Relaxed point defects in Cu2MoO4 (Fddd)

Each is one defect in a periodic cell, named by the atoms that it adds and removes. Nearby atoms may have rearranged, and its site needn't be the most stable one. Unless it was free, the lattice is the bulk crystal's, which may come from another functional.

Ti in place of one Mo atom (Cu20Mo9O40Ti, atomic moments summing to 1.9 μB), loosely relaxed in HSE06:
70
Lattice="0 0 9.9495 -8.9169 -4.63 4.9747 4.4584 -9.26 4.9747" pbc="T T T"
O -2.343 -2.455 2.258
Cu -1.113 -1.106 2.385
Cu 1.095 -3.443 2.597
O -0.079 -6.722 4.8
O -2.139 -4.849 4.775
O -6.882 -4.414 4.913
Cu -3.388 -3.52 4.862
Cu -5.641 -5.748 5.007
O 0.134 -2.512 5.111
Cu -1.145 -1.199 5.062
O 2.106 -4.484 5.188
Mo -3.379 -8.085 6.225
Mo 1.111 -3.475 6.206
O -4.341 -9.12 7.259
O -2.374 -7.13 7.301
Cu -1.139 -5.775 7.344
O 0.102 -4.426 7.282
Cu -3.314 -3.469 7.549
Cu 1.133 -8.151 7.58
O -6.515 -6.795 7.581
O 2.283 -6.725 7.636
O -4.513 -4.852 7.566
O -2.099 -2.104 7.627
O -0.107 -9.499 7.675
O -0.057 -0.184 7.774
Mo -5.538 -5.791 8.625
Mo -1.089 -10.422 8.79
Mo -1.127 -1.187 8.754
O -6.539 -4.731 9.613
O -4.61 -6.761 9.745
O -2.053 -9.377 9.803
Cu -3.342 -8.08 9.844
Cu 1.098 -3.517 9.848
O -0.205 -2.235 9.802
O -0.112 -11.382 9.877
Cu -5.556 -10.439 10.043
O -4.298 -11.737 10.053
O 2.105 -9.085 10.148
O 0.127 -7.111 10.141
Cu -1.131 -5.782 10.073
O -2.398 -4.459 10.12
O -4.356 -2.458 10.153
Ti -3.376 -12.73 11.188
Mo 1.087 -8.124 11.202
Mo -3.351 -3.45 11.193
O 0.079 -9.142 12.2
O -6.815 -7.101 12.219
O -4.326 -13.689 12.328
O 2.049 -7.15 12.301
Cu -5.499 -5.831 12.294
O -4.305 -4.442 12.287
Cu -1.161 -10.475 12.412
O -2.394 -11.816 12.491
Cu -3.305 -8.144 12.547
O -4.65 -9.384 12.56
O -2.042 -6.826 12.62
O -0.162 -4.766 12.614
Mo -5.591 -10.396 13.629
Mo -1.103 -5.792 13.677
Cu -3.181 -12.579 14.037
O -4.525 -11.406 14.604
O 2.327 -9.474 14.773
O -6.528 -9.442 14.757
Cu 1.177 -8.05 14.815
Cu -1.073 -10.309 15.065
O -2.378 -9.019 15.072
O -4.393 -7.073 15.179
Cu -5.642 -10.41 17.326
O -2.096 -11.472 17.746
Cu -3.194 -12.885 18.283

Ti in place of one Mo atom (Cu20Mo9O40Ti, charge -1, atomic moments summing to 1 μB), loosely relaxed in HSE06:
70
Lattice="0 0 9.9495 -8.9169 -4.63 4.9747 4.4584 -9.26 4.9747" pbc="T T T"
O -2.337 -2.419 2.228
Cu -1.078 -1.103 2.374
Cu 1.064 -3.441 2.615
O -0.071 -6.726 4.779
O -2.121 -4.841 4.823
O -6.89 -4.423 4.896
Cu -3.333 -3.474 4.877
Cu -5.659 -5.751 5.033
Cu -1.087 -1.134 5.052
O 2.105 -4.486 5.18
O 0.125 -2.509 5.169
Mo -3.364 -8.078 6.224
Mo 1.14 -3.472 6.225
O -2.315 -7.111 7.239
O -4.273 -9.098 7.318
O 0.159 -4.425 7.327
Cu -1.076 -5.774 7.35
O -0.154 -9.473 7.582
Cu 1.089 -8.13 7.56
O -4.562 -4.826 7.632
Cu -3.412 -3.414 7.564
O -2.13 -2.111 7.633
O -6.52 -6.833 7.66
O 2.254 -6.736 7.692
O -0.073 -0.198 7.746
Mo -1.082 -10.411 8.733
Mo -5.559 -5.799 8.699
Mo -1.136 -1.194 8.74
O -6.559 -4.817 9.728
O -0.029 -11.321 9.786
O -2.022 -9.363 9.763
O -4.575 -6.753 9.807
O -0.203 -2.237 9.78
Cu -3.323 -8.082 9.854
Cu 1.115 -3.498 9.868
O -4.349 -11.784 10.015
Cu -5.567 -10.459 10.056
O 2.099 -9.075 10.144
Cu -1.128 -5.764 10.061
O -2.384 -4.434 10.1
O 0.126 -7.09 10.165
O -4.408 -2.506 10.177
Ti -3.359 -12.706 11.201
Mo 1.119 -8.089 11.209
Mo -3.345 -3.45 11.192
O -2.307 -11.743 12.244
O -6.774 -7.092 12.213
Cu -1.106 -10.417 12.311
O 0.136 -9.076 12.266
O 2.116 -7.115 12.266
Cu -5.456 -5.828 12.307
O -4.239 -4.456 12.32
O -4.276 -13.709 12.379
O -4.65 -9.408 12.609
Cu -3.326 -8.155 12.566
O -0.201 -4.76 12.609
O -2.082 -6.82 12.656
Mo -5.602 -10.415 13.686
Mo -1.12 -5.788 13.69
Cu -3.46 -12.858 14.2
O -4.597 -11.425 14.681
O 2.322 -9.486 14.767
O -6.523 -9.43 14.818
Cu 1.192 -8.047 14.816
Cu -1.22 -10.448 14.964
O -2.424 -9.053 15.056
O -4.41 -7.074 15.2
Cu -5.562 -10.398 17.346
O -2.096 -11.497 17.74
Cu -3.206 -12.905 18.289

Ti in place of one Mo atom (Cu20Mo9O40Ti, charge -2), loosely relaxed in HSE06:
70
Lattice="0 0 9.9495 -8.9169 -4.63 4.9747 4.4584 -9.26 4.9747" pbc="T T T"
O -2.353 -2.441 2.195
Cu -1.125 -1.093 2.318
Cu 1.002 -3.364 2.591
O -0.021 -6.654 4.803
O -2.222 -4.944 4.789
Cu 1.278 -7.948 4.871
Cu -3.549 -3.671 4.866
Cu -0.952 -1.017 4.978
Cu -5.602 -5.763 5.146
O -6.826 -4.461 5.057
O 0.181 -2.47 5.091
O 2.138 -4.456 5.268
Mo -3.339 -8.129 6.232
Mo 1.112 -3.426 6.23
O -4.275 -9.151 7.296
O -2.297 -7.172 7.273
Cu -1.138 -5.761 7.343
O 0.053 -4.379 7.258
O -0.058 -9.509 7.596
Cu 1.201 -8.187 7.562
O -6.524 -6.816 7.629
Cu -3.375 -3.444 7.559
O -2.154 -2.088 7.589
O 2.281 -6.719 7.668
O -4.493 -4.88 7.669
O -0.12 -0.194 7.689
Mo -1.083 -10.421 8.697
Mo -5.557 -5.818 8.706
Mo -1.145 -1.167 8.696
O -2 -9.34 9.737
O -6.546 -4.813 9.716
O -0.228 -2.245 9.74
O -0.105 -11.407 9.77
Cu -3.35 -8.123 9.845
O -4.631 -6.825 9.81
Cu 1.095 -3.492 9.839
O -4.304 -11.721 10.025
Cu -5.524 -10.413 10.119
O 2.177 -9.009 10.113
O 0.192 -7.046 10.148
Cu -1.109 -5.772 10.066
O -2.431 -4.518 10.144
O -4.39 -2.529 10.107
Ti -3.346 -12.719 11.192
Mo 1.147 -8.091 11.184
Mo -3.38 -3.465 11.18
O 0.131 -9.138 12.137
Cu -1.123 -10.463 12.267
O 2.079 -7.145 12.333
O -6.869 -7.047 12.28
O -4.331 -4.402 12.32
O -4.357 -13.683 12.352
O -2.349 -11.763 12.363
Cu -5.699 -5.633 12.44
Cu -3.195 -8.255 12.541
O -4.62 -9.395 12.615
O -1.966 -6.897 12.627
O -0.248 -4.698 12.637
Mo -5.583 -10.403 13.683
Mo -1.114 -5.798 13.688
Cu -3.377 -12.772 14.067
O -4.592 -11.401 14.699
O 2.325 -9.445 14.739
O -6.532 -9.407 14.781
Cu -1.228 -10.492 14.927
O -2.389 -9.067 15.043
O -4.368 -7.108 15.215
Cu -5.489 -10.524 17.412
O -2.104 -11.39 17.632
Cu -3.3 -12.774 18.27
